Relaxed structures: R-3m NaTmS2(10-14) on Ia-3 La2O3(110)

6 cells of NaTmS2(10-14) on 2 of La2O3(110), with [1-210] along [001]; the film is strained by +0.9% and −3.0% in the plane and +0.8% along its normal. The learned potential PET-MAD placed the film on the substrate, for up to three pairs of terminations. DFT then relaxed up to 6 Å on each side of the interface, with the rest of the substrate held and the rest of the film rigid, and the same atoms of each slab alone.

The interface (80 La, 42 Na, 120 O, 84 S and 42 Tm atoms), relaxed in r2SCAN+rVV10:
368
Lattice="6.5441 9.2548 0 -13.0883 9.2548 0 0 0 51.2" pbc="T T F"
La 1.867 5.608 6.669
O -7.515 10.188 6.72
O 2.301 10.188 6.72
La -1.405 14.863 6.669
O -3.95 8.563 6.765
O 5.866 8.563 6.765
O -5.606 5.542 6.852
La -1.835 7.83 6.876
La -8.379 12.456 6.909
La 1.437 12.456 6.909
O -8.879 14.797 6.852
La -5.107 17.085 6.876
O -0.43 5.976 6.96
O -3.702 15.231 6.96
O 2.182 3.456 7.072
La -5.23 10.528 7.071
La 4.586 10.528 7.071
O -1.09 12.711 7.072
O -2.876 3.511 7.167
O -6.148 12.766 7.167
O -10.645 9.176 8.385
O -0.828 9.176 8.385
O -7.581 6.875 8.549
O 2.235 6.875 8.549
La -5.065 7.072 8.467
La 4.751 7.072 8.467
O -0.577 2.401 8.694
La -1.573 4.601 8.69
La -8.212 9.248 8.741
La 1.604 9.248 8.741
O -3.849 11.656 8.694
La -4.845 13.856 8.69
O -2.661 6.83 8.79
O -5.933 16.084 8.79
O -5.814 9.372 9.037
O 4.002 9.372 9.037
La -11.321 11.447 9.002
La -1.505 11.446 9.002
O -8.82 11.604 9.022
O 0.996 11.604 9.022
O -2.71 3.474 10.613
O -5.479 5.976 10.602
La -1.453 7.955 10.581
O -5.982 12.729 10.613
O -8.751 15.23 10.602
La -4.725 17.21 10.581
O -0.543 5.659 10.723
O -3.815 14.914 10.723
La -1.475 1.429 10.778
La -7.994 6.041 10.779
La 1.822 6.041 10.779
La -4.747 10.683 10.778
O 2.224 3.686 10.851
O -8.95 8.359 10.915
O 0.866 8.359 10.915
O -12.203 10.138 10.93
O -2.386 10.138 10.93
O -1.048 12.94 10.851
La -5.077 3.617 10.988
La -8.349 12.872 10.988
La -1.823 4.759 12.532
O -2.488 7.166 12.549
O -5.649 9.246 12.46
O 4.167 9.246 12.46
La -5.095 14.014 12.532
O -5.76 16.421 12.549
O -9.032 11.274 12.67
O 0.784 11.274 12.67
La 1.636 2.314 12.76
O -0.784 2.609 12.849
La -4.908 6.941 12.76
La 4.908 6.941 12.76
La -1.636 11.569 12.76
O -4.056 11.863 12.849
O -7.328 6.716 12.97
O 2.488 6.716 12.97
La -7.994 9.123 12.988
La 1.822 9.123 12.988
O -4.167 4.636 13.06
O -7.439 13.891 13.06
La -1.45 1.025 14.535
La -4.722 10.28 14.535
O 2.377 3.726 14.606
O -0.895 5.52 14.621
O -0.895 12.981 14.606
O -4.167 14.775 14.621
O -12.047 10.208 14.696
O -2.231 10.208 14.696
La -1.822 7.834 14.764
O -9.265 8.241 14.832
O 0.551 8.241 14.832
La -8.367 12.462 14.764
La 1.45 12.462 14.764
La -5.095 17.089 14.764
O -4.313 7.937 14.906
O 5.503 7.937 14.906
O -7.095 10.424 14.921
O 2.721 10.424 14.921
La -8.367 5.916 14.992
La 1.45 5.916 14.992
La 1.45 2.446 16.539
O -4.056 4.558 16.467
La -1.822 11.7 16.539
O -7.328 13.812 16.467
O -1.041 2.271 16.557
O -4.313 11.525 16.557
O -7.095 7.071 16.678
O 2.721 7.071 16.678
La -1.636 4.627 16.767
La -8.18 9.255 16.767
La 1.636 9.255 16.767
La -4.908 13.882 16.767
O -9.265 11.438 16.857
O 0.551 11.438 16.857
La -4.722 6.809 16.996
O -2.231 6.984 16.978
La -7.994 16.064 16.996
O -5.503 16.239 16.978
O 0.784 4.697 17.067
O -2.488 13.952 17.067
La -4.722 3.339 18.543
La -7.994 12.594 18.543
O -9.265 8.085 18.613
O 0.551 8.085 18.613
O -12.047 10.572 18.628
O -2.231 10.572 18.628
O -7.095 10.269 18.703
O 2.721 10.269 18.703
La -1.45 1.42 18.771
La -7.994 6.048 18.771
La 1.822 6.048 18.771
O -4.314 8.302 18.839
O 5.503 8.302 18.839
La -4.722 10.675 18.771
O -2.377 3.735 18.914
O -5.649 5.528 18.928
O -5.649 12.99 18.914
O -8.921 14.783 18.928
La -11.639 8.23 18.999
La -1.822 8.23 18.999
O -2.435 13.848 20.445
O 0.911 4.628 20.458
O 0.746 11.773 20.517
La -8.339 9.433 20.569
La 1.422 9.394 20.553
O -8.988 11.829 20.62
La 1.669 2.365 20.736
O -2.482 6.668 20.709
O -5.727 15.908 20.694
La -4.886 6.977 20.776
O 2.518 7.256 20.84
La -1.66 11.533 20.775
La -8.181 16.152 20.778
La -1.429 4.537 20.943
O -7.339 7.279 20.855
O -0.74 2.096 20.952
O -4.094 11.271 21.001
La -4.752 13.667 21.007
O -0.925 9.232 21.092
O -10.713 9.274 21.249
La -1.46 14.899 22.504
O -5.526 5.59 22.595
La 1.863 5.679 22.555
O 2.324 10.226 22.631
O -8.796 14.793 22.643
O -4.124 8.29 22.727
O 5.729 8.251 22.708
O -7.529 10.155 22.697
O -2.684 3.66 22.79
La 1.475 12.529 22.751
La -5.084 17.034 22.755
O 2.236 3.264 22.918
O -0.537 5.867 22.914
La -1.795 7.905 22.916
O -0.989 12.591 22.852
O -5.993 12.772 22.861
La 4.689 10.496 22.969
La -8.368 12.465 22.984
O -3.905 15.033 22.95
La -5.105 10.455 23.163
O 2.327 7.09 24.321
O -0.679 9.533 24.298
O -0.55 2.478 24.5
O -7.603 6.77 24.467
La -5.178 6.969 24.539
O -3.647 11.771 24.498
La -1.552 4.585 24.573
La 4.642 7.096 24.583
La -8.215 8.983 24.68
La 1.708 9.234 24.74
La -11.442 11.125 24.695
La -4.864 13.746 24.708
O -5.946 9.086 24.933
O 4.015 9.342 24.856
La -1.403 11.561 24.858
O -11.008 8.791 24.971
O -2.793 6.593 25.06
O -9.129 11.334 25.132
O 1.176 12.284 25.094
O -6.81 14.805 25.268
Na -1.604 1.308 26.675
Tm -4.858 3.507 27.09
S 0.06 7.195 27.116
Tm -11.191 8.364 27.134
S -6.349 12.01 27.11
Tm -2.582 6.767 27.199
S -2.212 4.082 27.315
Na -7.998 6.115 27.314
Na -5.76 9.275 27.3
Tm -8.925 11.53 27.271
S -4.176 14.998 27.29
S -5.239 6.252 27.421
S -9.543 14.149 27.42
Tm -6.876 14.59 27.393
S -7.34 17.224 27.449
S -8.588 8.876 27.496
S -2.954 9.436 27.452
S 2.149 10.2 27.499
S -11.684 11.061 27.495
S -0.928 12.371 27.599
Na 0.682 4.538 27.683
Na 2.829 7.534 27.689
Na -3.716 12.154 27.685
Tm -0.367 9.662 27.827
S -4.806 3.702 30.044
S -2.6 6.8 30.031
S -11.296 8.388 30.006
S -9.1 11.486 30.074
S -6.925 14.568 30.129
Na -1.999 4.021 30.171
Tm -5.199 6.304 30.183
Tm -3.095 9.397 30.244
Tm -11.717 10.975 30.225
Na -6.319 11.791 30.172
Tm -9.533 14.079 30.215
Na -4.118 14.902 30.191
Tm -7.354 17.204 30.196
S -1.271 1.306 30.335
S -7.848 5.901 30.316
Na 0.208 7.067 30.276
Na -8.51 8.71 30.254
S -5.684 8.973 30.302
S -0.423 9.84 30.322
Na 2.477 10.266 30.283
Tm -0.836 12.547 30.285
S 0.893 4.375 30.351
S 3.065 7.466 30.358
S -3.493 12.063 30.365
S -5.203 6.325 32.918
S -3.021 9.41 32.918
S -11.747 10.953 32.918
S -0.84 12.495 32.918
S -9.566 14.037 32.918
S -7.384 17.122 32.918
Tm -1.318 1.312 33.025
Na -4.591 3.628 33.025
Tm 0.863 4.397 33.025
Tm -7.862 5.94 33.025
Na -2.41 6.713 33.025
Tm 3.045 7.482 33.025
Na -11.135 8.255 33.025
Tm -5.681 9.025 33.025
Na -0.229 9.798 33.025
Na -8.954 11.34 33.025
Tm -3.5 12.11 33.025
Na -6.773 14.425 33.025
S -1.799 4.017 33.133
S 0.383 7.102 33.133
S -8.343 8.644 33.133
S 2.564 10.187 33.133
S -6.161 11.729 33.133
S -3.98 14.814 33.133
S -1.323 1.268 35.721
S 0.859 4.353 35.721
S -7.867 5.895 35.721
S 3.04 7.438 35.721
S -5.685 8.98 35.721
S -3.504 12.065 35.721
Tm -1.801 3.967 35.827
Na -5.074 6.283 35.828
Tm 0.381 7.052 35.827
Tm -8.345 8.595 35.827
Na -2.893 9.368 35.828
Tm 2.562 10.137 35.827
Na -11.618 10.91 35.828
Tm -6.164 11.68 35.827
Na -0.711 12.453 35.828
Na -9.437 13.995 35.828
Tm -3.982 14.764 35.827
Na -7.255 17.08 35.828
S -4.463 3.587 35.936
S -2.281 6.672 35.936
S -11.007 8.214 35.936
S -0.1 9.757 35.936
S -8.825 11.299 35.936
S -6.644 14.384 35.936
S -1.805 3.923 38.523
S 0.376 7.008 38.523
S -8.349 8.55 38.523
S 2.558 10.093 38.523
S -6.168 11.635 38.523
S -3.987 14.72 38.523
Na -1.194 1.226 38.63
Tm -4.465 3.537 38.63
Na 0.988 4.311 38.63
Na -7.738 5.853 38.63
Tm -2.283 6.622 38.63
Na 3.169 7.395 38.63
Tm -11.009 8.165 38.63
Na -5.557 8.938 38.63
Tm -0.102 9.707 38.63
Tm -8.828 11.25 38.63
Na -3.375 12.023 38.63
Tm -6.646 14.335 38.63
S -4.945 6.242 38.738
S -2.764 9.327 38.738
S -11.489 10.869 38.738
S -0.582 12.412 38.738
S -9.308 13.954 38.738
S -7.127 17.039 38.738
S -4.482 3.567 41.388
S -2.3 6.652 41.388
S -11.026 8.194 41.388
S -0.119 9.736 41.388
S -8.844 11.279 41.388
S -6.663 14.364 41.388
S -1.096 1.172 41.506
Na -1.711 3.918 41.499
S 1.085 4.257 41.506
S -7.64 5.8 41.506
Tm -4.953 6.213 41.498
Na 0.47 7.003 41.499
S 3.267 7.342 41.506
Na -8.255 8.545 41.499
S -5.459 8.885 41.506
Tm -2.771 9.298 41.498
Na 2.652 10.088 41.499
Tm -11.497 10.84 41.498
Na -6.074 11.63 41.499
S -3.277 11.97 41.506
Tm -0.59 12.383 41.498
Tm -9.315 13.925 41.498
Na -3.893 14.715 41.499
Tm -7.134 17.01 41.498
Tm -1.207 1.25 44.158
Tm 0.974 4.335 44.158
Tm -7.751 5.877 44.158
S -5.058 6.289 44.243
Tm 3.156 7.42 44.158
Tm -5.57 8.962 44.158
S -2.876 9.374 44.243
S -11.602 10.916 44.243
Tm -3.388 12.047 44.158
S -0.695 12.459 44.243
S -9.42 14.001 44.243
S -7.239 17.086 44.243
Na -4.375 3.493 44.321
Na -2.193 6.579 44.321
Na -10.919 8.121 44.321
Na -0.012 9.663 44.321
Na -8.737 11.206 44.321
Na -6.556 14.291 44.321
S -1.595 3.84 44.465
S 0.586 6.925 44.465
S -8.14 8.467 44.465
S 2.767 10.01 44.465
S -5.958 11.552 44.465
S -3.777 14.637 44.465

The strained slab of R-3m NaTmS2(10-14) alone (42 Na, 84 S and 42 Tm atoms), relaxed in r2SCAN+rVV10:
168
Lattice="6.5441 9.2548 0 -13.0883 9.2548 0 0 0 30.72" pbc="T T F"
S -2.125 4.201 6.808
S 0.057 7.285 6.808
S -8.669 8.828 6.808
S 2.238 10.37 6.808
S -6.488 11.913 6.808
S -4.306 14.998 6.808
Na -1.485 1.435 6.913
Na 0.696 4.52 6.913
Na -8.029 6.062 6.913
Na 2.877 7.605 6.913
Na -5.848 9.147 6.913
Na -3.667 12.232 6.913
S -5.136 6.33 7.032
S -2.955 9.415 7.032
S -11.68 10.957 7.032
S -0.773 12.499 7.032
S -9.499 14.042 7.032
S -7.318 17.127 7.032
Tm -4.661 3.68 7.133
Tm -2.479 6.765 7.133
Tm -11.205 8.307 7.133
Tm -0.298 9.85 7.133
Tm -9.023 11.392 7.133
Tm -6.842 14.477 7.133
S -4.768 3.756 9.724
Na -1.94 4.073 9.72
Tm -5.244 6.405 9.741
S -2.587 6.841 9.724
Na 0.242 7.158 9.72
S -11.312 8.383 9.724
Na -8.484 8.7 9.72
Tm -3.062 9.49 9.741
S -0.406 9.926 9.724
Na 2.423 10.242 9.72
Tm -11.788 11.032 9.741
S -9.131 11.468 9.724
Na -6.303 11.785 9.72
Tm -0.881 12.575 9.741
Tm -9.606 14.117 9.741
S -6.95 14.553 9.724
Na -4.121 14.87 9.72
Tm -7.425 17.202 9.741
S -1.321 1.319 9.851
S 0.86 4.404 9.851
S -7.865 5.946 9.851
S 3.042 7.489 9.851
S -5.684 9.031 9.851
S -3.502 12.116 9.851
S -5.237 6.368 12.451
S -3.055 9.453 12.451
S -11.781 10.995 12.451
S -0.874 12.538 12.451
S -9.599 14.08 12.451
S -7.418 17.165 12.451
Tm -1.352 1.355 12.558
Na -4.625 3.671 12.558
Tm 0.829 4.44 12.558
Tm -7.896 5.982 12.558
Na -2.444 6.756 12.558
Tm 3.011 7.525 12.558
Na -11.169 8.298 12.558
Tm -5.715 9.068 12.558
Na -0.262 9.841 12.558
Na -8.988 11.383 12.558
Tm -3.533 12.152 12.558
Na -6.806 14.468 12.558
S -1.832 4.06 12.666
S 0.349 7.144 12.666
S -8.376 8.687 12.666
S 2.53 10.229 12.666
S -6.195 11.772 12.666
S -4.014 14.857 12.666
S -1.356 1.311 15.253
S 0.825 4.396 15.253
S -7.9 5.938 15.253
S 3.006 7.48 15.253
S -5.719 9.023 15.253
S -3.538 12.108 15.253
Tm -1.835 4.01 15.36
Na -5.108 6.326 15.36
Tm 0.347 7.095 15.36
Tm -8.379 8.637 15.36
Na -2.926 9.411 15.36
Tm 2.528 10.18 15.36
Na -11.652 10.953 15.36
Tm -6.197 11.722 15.36
Na -0.745 12.496 15.36
Na -9.47 14.038 15.36
Tm -4.016 14.807 15.36
Na -7.289 17.123 15.36
S -4.496 3.63 15.468
S -2.315 6.715 15.468
S -11.04 8.257 15.468
S -0.133 9.8 15.468
S -8.859 11.342 15.468
S -6.678 14.427 15.468
S -1.839 3.966 18.056
S 0.342 7.05 18.056
S -8.383 8.593 18.056
S 2.524 10.135 18.056
S -6.202 11.678 18.056
S -4.02 14.763 18.056
Na -1.227 1.268 18.163
Tm -4.498 3.58 18.163
Na 0.954 4.353 18.163
Na -7.772 5.896 18.163
Tm -2.317 6.665 18.163
Na 3.135 7.438 18.163
Tm -11.043 8.207 18.163
Na -5.59 8.981 18.163
Tm -0.136 9.75 18.163
Tm -8.861 11.292 18.163
Na -3.409 12.066 18.163
Tm -6.68 14.377 18.163
S -4.979 6.285 18.271
S -2.797 9.37 18.271
S -11.523 10.912 18.271
S -0.616 12.454 18.271
S -9.342 13.997 18.271
S -7.16 17.082 18.271
S -4.515 3.609 20.921
S -2.334 6.694 20.921
S -11.059 8.237 20.921
S -0.153 9.779 20.921
S -8.878 11.322 20.921
S -6.697 14.407 20.921
S -1.13 1.215 21.039
Na -1.745 3.961 21.032
S 1.052 4.3 21.039
S -7.674 5.843 21.039
Tm -4.986 6.256 21.031
Na 0.436 7.045 21.032
S 3.233 7.385 21.039
Na -8.289 8.588 21.032
S -5.492 8.927 21.039
Tm -2.805 9.341 21.031
Na 2.618 10.13 21.032
Tm -11.53 10.883 21.031
Na -6.108 11.673 21.032
S -3.311 12.012 21.039
Tm -0.623 12.426 21.031
Tm -9.349 13.968 21.031
Na -3.926 14.758 21.032
Tm -7.168 17.053 21.031
Tm -1.241 1.293 23.691
Tm 0.941 4.378 23.691
Tm -7.785 5.92 23.691
Tm 3.122 7.463 23.691
Tm -5.603 9.005 23.691
Tm -3.422 12.09 23.691
S -5.091 6.332 23.776
S -2.91 9.417 23.776
S -11.636 10.959 23.776
S -0.729 12.502 23.776
S -9.454 14.044 23.776
S -7.273 17.129 23.776
Na -4.408 3.536 23.853
Na -2.227 6.621 23.853
Na -10.953 8.164 23.853
Na -0.046 9.706 23.853
Na -8.771 11.249 23.853
Na -6.59 14.334 23.853
S -1.629 3.882 23.997
S 0.552 6.967 23.997
S -8.173 8.51 23.997
S 2.734 10.052 23.997
S -5.992 11.595 23.997
S -3.81 14.68 23.997

The interface (80 La, 42 Na, 120 O, 84 S and 42 Tm atoms), relaxed in r2SCAN+rVV10:
368
Lattice="6.5441 9.2548 0 -13.0883 9.2548 0 0 0 51.2" pbc="T T F"
O 0.89 4.561 6.683
La -8.377 9.527 6.74
La 1.439 9.527 6.74
O -2.382 13.815 6.683
O -8.988 11.761 6.752
O 0.828 11.761 6.752
O -2.701 6.402 6.883
La -4.869 6.988 6.944
O -5.974 15.656 6.883
La -8.14 16.243 6.944
La 1.665 2.4 6.971
O -7.165 7.501 6.963
O 2.652 7.501 6.963
La -1.607 11.655 6.971
La -1.365 4.477 7.13
La -4.638 13.732 7.13
O -0.659 2.122 7.221
O -3.931 11.377 7.221
O -10.521 9.3 7.295
O -0.705 9.3 7.295
La -8 5.77 8.46
La 1.816 5.771 8.46
O -4.188 8.332 8.627
O 5.628 8.331 8.627
O -5.491 5.663 8.667
La -1.796 7.83 8.75
O -7.461 10.192 8.713
O 2.355 10.192 8.713
O -8.764 14.918 8.667
La -5.069 17.084 8.75
La -8.335 12.527 8.847
La 1.481 12.527 8.847
O -2.686 3.611 8.942
O -0.551 5.779 8.943
O -5.958 12.866 8.942
O -3.823 15.034 8.943
O 2.262 3.368 8.991
O -1.01 12.623 8.991
La -1.785 1.32 9.057
La -5.057 10.575 9.057
O -10.604 9.168 10.541
O -0.788 9.168 10.541
O -7.58 6.903 10.606
O 2.236 6.903 10.606
La -5.093 7.082 10.639
La 4.723 7.082 10.639
O -0.532 2.456 10.764
La -1.616 4.638 10.844
La -8.191 9.261 10.844
La 1.626 9.261 10.844
O -3.804 11.711 10.764
La -4.888 13.893 10.844
O -2.722 6.813 10.894
O -5.994 16.067 10.894
O -5.745 9.308 11.137
O 4.071 9.308 11.137
La -11.262 11.44 11.055
La -1.446 11.44 11.055
O -8.776 11.613 11.054
O 1.04 11.613 11.054
La -11.266 7.966 12.596
La -1.45 7.966 12.596
O -2.721 3.458 12.666
O -5.503 5.945 12.681
O -5.993 12.713 12.666
O -8.775 15.2 12.681
La -1.45 1.42 12.824
O -0.551 5.642 12.756
La -7.994 6.048 12.824
La 1.822 6.048 12.824
La -4.722 10.675 12.824
O -3.823 14.896 12.756
O 2.231 3.675 12.892
O -1.041 12.929 12.892
O -8.921 8.362 12.967
O 0.895 8.362 12.967
O -12.193 10.156 12.981
O -2.377 10.156 12.981
La -5.095 3.602 13.052
La -8.367 12.857 13.052
O -5.649 9.246 14.527
O 4.167 9.246 14.527
La -1.823 4.759 14.599
O -2.488 7.166 14.617
La -5.095 14.014 14.599
O -5.76 16.421 14.617
O -9.032 11.274 14.738
O 0.784 11.274 14.738
La 1.636 2.314 14.828
La -4.908 6.941 14.828
La 4.908 6.941 14.828
La -1.636 11.569 14.828
O -0.784 2.609 14.917
O -4.056 11.863 14.917
O -7.328 6.716 15.038
O 2.488 6.716 15.038
O -4.167 4.636 15.128
La -7.994 9.123 15.056
La 1.822 9.123 15.056
O -7.439 13.891 15.128
La -1.45 1.025 16.603
La -4.722 10.28 16.603
O 2.377 3.726 16.674
O -0.895 5.52 16.689
O -0.895 12.981 16.674
O -4.167 14.775 16.689
La -1.822 7.834 16.831
O -12.047 10.208 16.764
O -2.231 10.208 16.764
La -8.367 12.462 16.831
La 1.45 12.462 16.831
La -5.095 17.089 16.831
O -9.265 8.241 16.899
O 0.551 8.241 16.899
O -4.313 7.937 16.974
O 5.503 7.937 16.974
O -7.095 10.424 16.989
O 2.721 10.424 16.989
La -8.367 5.916 17.06
La 1.45 5.916 17.06
O -4.056 4.558 18.535
O -7.328 13.812 18.535
O -1.041 2.271 18.624
La 1.45 2.446 18.607
O -4.313 11.525 18.624
La -1.822 11.7 18.607
O -7.095 7.071 18.745
O 2.721 7.071 18.745
La -1.636 4.627 18.835
La -8.18 9.255 18.835
La 1.636 9.255 18.835
La -4.908 13.882 18.835
O -9.265 11.438 18.925
O 0.551 11.438 18.925
O -2.231 6.984 19.046
O -5.503 16.239 19.046
O 0.784 4.697 19.135
La -4.722 6.809 19.064
O -2.488 13.952 19.135
La -7.994 16.064 19.064
La -4.688 3.341 20.624
O -2.262 10.484 20.614
La -8.014 12.564 20.605
O -9.24 8.147 20.734
O 0.528 8.066 20.677
O -12.049 10.678 20.728
La 1.808 6.028 20.839
O 5.554 8.346 20.834
O -7.108 10.238 20.832
O 2.74 10.245 20.803
La -4.749 10.616 20.775
La -1.43 1.478 20.866
La -7.976 6.098 20.855
O -4.322 8.261 20.895
O -5.676 5.501 20.969
La -11.614 8.329 21.02
O -5.673 13.025 20.999
O -8.941 14.746 20.957
O -2.353 3.767 21.078
La -1.874 8.162 21.055
O 0.796 4.708 22.648
La 1.36 9.308 22.588
O 0.779 11.673 22.555
O -8.994 11.768 22.621
O -2.4 13.964 22.595
La -1.646 11.584 22.734
O -2.483 6.541 22.822
O 2.573 7.298 22.826
La -8.37 9.369 22.762
O -5.602 15.978 22.757
La -8.116 16.189 22.779
La -4.947 6.866 22.927
O -7.292 7.279 22.919
O -4.075 11.444 22.885
La 1.637 2.406 22.951
La -4.696 13.805 22.976
O -0.837 2.128 23.138
O -0.972 9.242 23.084
O -10.705 9.391 23.075
La -1.485 4.431 23.393
O 5.748 8.485 24.371
O -5.666 5.294 24.481
O -4.099 8.524 24.458
La 1.913 5.757 24.585
O -8.753 14.926 24.583
La -1.911 7.888 24.707
La -8.334 12.703 24.732
La -1.414 14.82 24.656
La -5.088 17.305 24.721
La 4.361 10.18 24.757
La -4.999 10.584 24.819
La 1.228 12.332 24.795
O -1.135 12.374 24.815
O 2.441 3.549 24.857
O 1.978 9.705 25.019
O -7.253 10.473 25.068
O -5.499 13.101 25.067
O -2.869 3.11 25.192
O -0.496 6.005 25.153
O -9.66 7.022 25.262
Na -8.319 15.867 26.874
S -10.076 9.958 26.958
Tm 1.56 9.242 27.125
Na -1.656 11.479 27.15
S -3.245 5.733 27.226
Tm -5.25 13.573 27.167
Tm -0.619 5.998 27.338
S -1.056 8.719 27.294
Tm -7.501 10.382 27.297
Tm -2.848 3.176 27.414
S 2.021 6.528 27.421
Tm -9.552 7.36 27.394
S -6.882 7.811 27.414
Na -10.617 12.718 27.379
S -5.662 16.203 27.38
S -0.22 3.341 27.469
S 4.204 9.631 27.511
S -4.674 10.934 27.543
S -7.839 13.036 27.513
S -2.512 14.018 27.475
Na -4.048 8.249 27.601
S 1.096 11.812 27.578
Na -5.971 5.259 27.662
Na -12.686 9.781 27.746
S 1.534 9.045 30.002
S -7.284 10.493 30.044
S -5.089 13.597 30.04
S -2.843 2.908 30.134
S -0.635 5.976 30.08
S -9.461 7.44 30.119
Tm -0.231 3.352 30.224
Na -3.456 5.655 30.217
Tm 1.979 6.437 30.202
Tm -6.839 7.898 30.214
Na -1.282 8.729 30.175
Tm 4.101 9.512 30.241
Na -10.062 10.221 30.221
Tm -4.659 11.015 30.249
Tm -2.485 14.055 30.204
Na -5.72 16.347 30.225
S 2.404 3.769 30.305
S -6.356 5.274 30.345
S 4.587 6.877 30.317
S -4.183 8.367 30.334
S -2.005 11.441 30.314
Na 0.863 11.758 30.308
Na -7.873 13.321 30.252
S 0.222 0.69 30.366
S -0.287 3.299 32.909
S 1.894 6.383 32.909
S -6.831 7.926 32.909
S 4.076 9.468 32.909
S -4.65 11.011 32.909
S -2.468 14.096 32.909
Tm 0.236 0.663 33.016
Na -3.034 2.976 33.016
Tm 2.418 3.748 33.016
Tm -6.308 5.29 33.016
Na -0.852 6.061 33.016
Tm 4.599 6.832 33.016
Na -9.578 7.603 33.016
Tm -4.126 8.375 33.016
Na 1.329 9.146 33.016
Na -7.396 10.688 33.016
Tm -1.945 11.46 33.016
Na -5.215 13.773 33.016
S -3.598 5.739 33.124
S -1.417 8.824 33.124
S -10.142 10.366 33.124
S 0.765 11.908 33.124
S -7.961 13.451 33.124
S -5.779 16.536 33.124
S 0.196 0.644 35.711
S 2.377 3.728 35.711
S -6.348 5.271 35.711
S 4.559 6.813 35.711
S -4.167 8.356 35.711
S -1.986 11.441 35.711
Na -0.37 3.406 35.818
Tm -3.644 5.72 35.818
Na 1.812 6.491 35.818
Na -6.914 8.033 35.818
Tm -1.462 8.805 35.818
Na 3.993 9.576 35.818
Tm -10.188 10.347 35.818
Na -4.732 11.118 35.818
Tm 0.719 11.89 35.818
Tm -8.007 13.432 35.818
Na -2.551 14.203 35.818
Tm -5.825 16.517 35.818
S -3.115 3.084 35.926
S -0.934 6.169 35.926
S -9.659 7.711 35.926
S 1.247 9.253 35.926
S -7.478 10.796 35.926
S -5.297 13.881 35.926
S -3.684 5.701 38.514
S -1.503 8.786 38.514
S -10.229 10.328 38.514
S 0.678 11.871 38.514
S -8.047 13.413 38.514
S -5.866 16.498 38.514
Na 0.113 0.751 38.621
Tm -3.161 3.065 38.621
Na 2.294 3.836 38.621
Na -6.431 5.378 38.621
Tm -0.98 6.15 38.621
Na 4.476 6.921 38.621
Tm -9.705 7.692 38.621
Na -4.25 8.463 38.621
Tm 1.201 9.235 38.621
Tm -7.524 10.777 38.621
Na -2.068 11.548 38.621
Tm -5.343 13.862 38.621
S -0.451 3.514 38.729
S 1.73 6.599 38.729
S -6.995 8.141 38.729
S 3.911 9.683 38.729
S -4.814 11.226 38.729
S -2.633 14.311 38.729
S -3.128 3.059 41.379
S -0.947 6.144 41.379
S -9.672 7.686 41.379
S 1.235 9.229 41.379
S -7.491 10.771 41.379
S -5.309 13.856 41.379
S 0.03 0.826 41.497
Tm -0.476 3.497 41.489
S 2.211 3.91 41.497
S -6.514 5.453 41.497
Na -3.72 5.788 41.49
Tm 1.705 6.582 41.489
S 4.393 6.995 41.497
Tm -7.02 8.124 41.489
S -4.333 8.538 41.497
Na -1.539 8.873 41.49
Tm 3.887 9.667 41.489
Na -10.265 10.415 41.49
Tm -4.839 11.209 41.489
S -2.151 11.623 41.497
Na 0.642 11.958 41.49
Na -8.083 13.5 41.49
Tm -2.657 14.294 41.489
Na -5.902 16.585 41.49
Tm 0.14 0.747 44.149
Tm 2.322 3.832 44.149
Tm -6.404 5.374 44.149
Tm 4.503 6.917 44.149
Tm -4.222 8.459 44.149
Tm -2.041 11.544 44.149
S -0.369 3.423 44.234
S 1.812 6.508 44.234
S -6.913 8.051 44.234
S 3.993 9.593 44.234
S -4.732 11.136 44.234
S -2.551 14.22 44.234
Na -3.233 3.135 44.311
Na -1.051 6.22 44.311
Na -9.777 7.763 44.311
Na 1.13 9.305 44.311
Na -7.595 10.848 44.311
Na -5.414 13.933 44.311
S -3.833 5.871 44.455
S -1.651 8.956 44.455
S -10.377 10.498 44.455
S 0.53 12.041 44.455
S -8.195 13.584 44.455
S -6.014 16.668 44.455
